Relaxed point defects in ThY3Cu8 (Pmm2)

Each is one defect in a periodic cell, named by the atoms that it adds and removes. Nearby atoms may have rearranged, and its site needn't be the most stable one. Unless it was free, the lattice is the bulk crystal's, which may come from another functional.

One Y vacancy (Cu32Th4Y11), relaxed in r2SCAN:
47
Lattice="0 6.8768 -7.3367 8.5437 -6.8768 0 17.0875 -13.7537 -14.6733" pbc="T T T"
Cu 14.923 -5.487 -19.537
Th 21.295 -13.741 -17.979
Cu 23.498 -15.733 -17.081
Cu 19.223 -11.602 -17.063
Cu 19.223 -8.978 -17.084
Cu 21.332 -15.881 -15.859
Cu 17.117 -11.607 -15.86
Cu 12.785 -4.73 -15.86
Cu 17.093 -8.852 -15.831
Y 14.891 -6.865 -14.867
Y 19.223 -13.746 -14.795
Y 14.957 -10.303 -14.398
Y 10.679 -3.172 -14.331
Cu 8.614 -1.24 -13.465
Cu 21.357 -15.243 -13.446
Cu 17.093 -12.243 -13.446
Cu 12.809 -5.367 -13.446
Cu 19.223 -15.288 -12.223
Cu 14.986 -8.24 -12.203
Cu 10.679 -5.318 -12.22
Cu 6.436 1.39 -12.2
Y 21.427 -17.187 -11.286
Y 17.022 -10.296 -11.286
Th 17.17 -13.743 -10.66
Th 12.732 -6.866 -10.66
Cu 14.951 -11.75 -9.744
Cu 14.948 -8.856 -9.744
Cu 10.679 -4.756 -9.743
Cu 10.679 -2.134 -9.719
Cu 12.809 -8.852 -8.494
Cu 8.546 -4.873 -8.495
Cu 8.57 -2.128 -8.522
Cu 4.269 2.004 -8.495
Cu 10.679 -6.877 -8.153
Y 6.468 0.012 -7.53
Y 6.402 -3.426 -7.061
Y 2.135 3.183 -6.986
Cu 12.744 -8.117 -6.129
Cu 8.599 -5.6 -6.128
Cu 8.545 -1.49 -6.109
Cu 4.216 1.277 -6.128
Cu 10.679 -6.838 -5.63
Cu 6.373 -1.364 -4.866
Y 12.88 -10.296 -3.949
Y 8.475 -3.433 -3.95
Th 8.607 -6.864 -3.305
Cu 6.407 -4.874 -2.408

One Th vacancy (Cu32Th3Y12), relaxed in r2SCAN:
47
Lattice="0 6.8768 -7.3367 8.5437 -6.8768 0 17.0875 -13.7537 -14.6733" pbc="T T T"
Cu 14.975 -5.579 -19.534
Th 21.323 -13.754 -18.004
Cu 23.455 -15.865 -17.109
Cu 19.206 -11.642 -17.13
Cu 19.264 -8.988 -17.109
Cu 21.347 -15.836 -15.862
Cu 17.087 -11.691 -15.875
Cu 17.087 -9.031 -15.898
Cu 12.803 -4.795 -15.862
Y 19.246 -13.754 -14.952
Y 15.047 -6.877 -14.998
Y 14.96 -10.328 -14.355
Y 10.672 -3.451 -14.355
Cu 21.373 -15.106 -13.48
Cu 17.087 -12.463 -13.475
Cu 17.087 -8.31 -13.465
Cu 12.829 -5.524 -13.48
Cu 19.2 -15.051 -12.197
Cu 14.961 -8.282 -12.235
Cu 10.656 -5.579 -12.197
Cu 6.418 1.405 -12.235
Y 21.359 -17.192 -11.356
Y 17.087 -10.499 -11.304
Th 12.852 -6.877 -10.668
Cu 14.911 -11.642 -9.772
Cu 14.969 -8.988 -9.793
Cu 10.72 -4.765 -9.772
Cu 10.662 -2.111 -9.793
Cu 8.544 -4.723 -8.561
Cu 12.828 -8.959 -8.526
Cu 8.544 -2.063 -8.539
Cu 4.284 2.082 -8.526
Y 10.584 -6.877 -7.662
Y 6.385 0 -7.615
Y 6.416 -3.426 -7.019
Y 2.128 3.451 -7.019
Cu 12.802 -8.229 -6.143
Cu 8.544 -5.444 -6.128
Cu 8.544 -1.29 -6.139
Cu 4.258 1.352 -6.143
Cu 10.67 -8.282 -4.898
Cu 6.431 -1.297 -4.86
Cu 2.126 1.405 -4.898
Y 12.816 -10.315 -4.019
Y 8.544 -3.255 -3.967
Th 8.544 -6.877 -3.388
Cu 6.425 -4.766 -2.456

One Cu vacancy (Cu31Th4Y12), relaxed in r2SCAN:
47
Lattice="0 6.8768 -7.3367 8.5437 -6.8768 0 17.0875 -13.7537 -14.6733" pbc="T T T"
Cu 14.973 -5.475 -19.554
Th 21.367 -13.744 -18.036
Cu 23.496 -15.819 -17.111
Cu 19.24 -11.672 -17.116
Cu 19.223 -8.942 -17.111
Cu 21.348 -15.855 -15.887
Cu 17.087 -11.685 -15.881
Cu 17.087 -8.923 -15.875
Cu 12.844 -4.777 -15.874
Y 19.243 -13.757 -14.897
Y 14.887 -6.905 -14.882
Y 14.965 -10.319 -14.4
Y 10.666 -3.442 -14.4
Cu 21.332 -15.194 -13.477
Cu 17.087 -12.376 -13.467
Cu 17.087 -8.249 -13.483
Cu 12.803 -5.447 -13.472
Cu 19.204 -15.148 -12.224
Cu 14.945 -8.271 -12.236
Cu 10.658 -5.475 -12.217
Cu 6.405 1.412 -12.244
Y 21.359 -17.175 -11.347
Y 17.087 -10.292 -11.336
Th 12.808 -6.867 -10.699
Th 17.087 -13.733 -10.636
Cu 14.972 -11.672 -9.777
Cu 14.957 -8.953 -9.791
Cu 10.659 -4.796 -9.777
Cu 10.674 -2.076 -9.791
Cu 12.827 -8.978 -8.55
Cu 8.544 -1.953 -8.562
Cu 4.244 2.1 -8.537
Y 6.388 -0.004 -7.56
Y 10.744 -6.905 -7.545
Y 6.49 -3.453 -7.091
Y 2.053 3.424 -7.091
Cu 12.843 -8.317 -6.14
Cu 8.544 -5.558 -6.118
Cu 8.544 -1.392 -6.137
Cu 4.285 1.43 -6.135
Cu 10.687 -8.271 -4.899
Cu 6.427 -1.394 -4.888
Cu 2.139 1.412 -4.907
Y 12.816 -10.298 -4.01
Y 8.544 -3.423 -3.981
Th 8.544 -6.864 -3.359
Cu 6.392 -4.795 -2.443
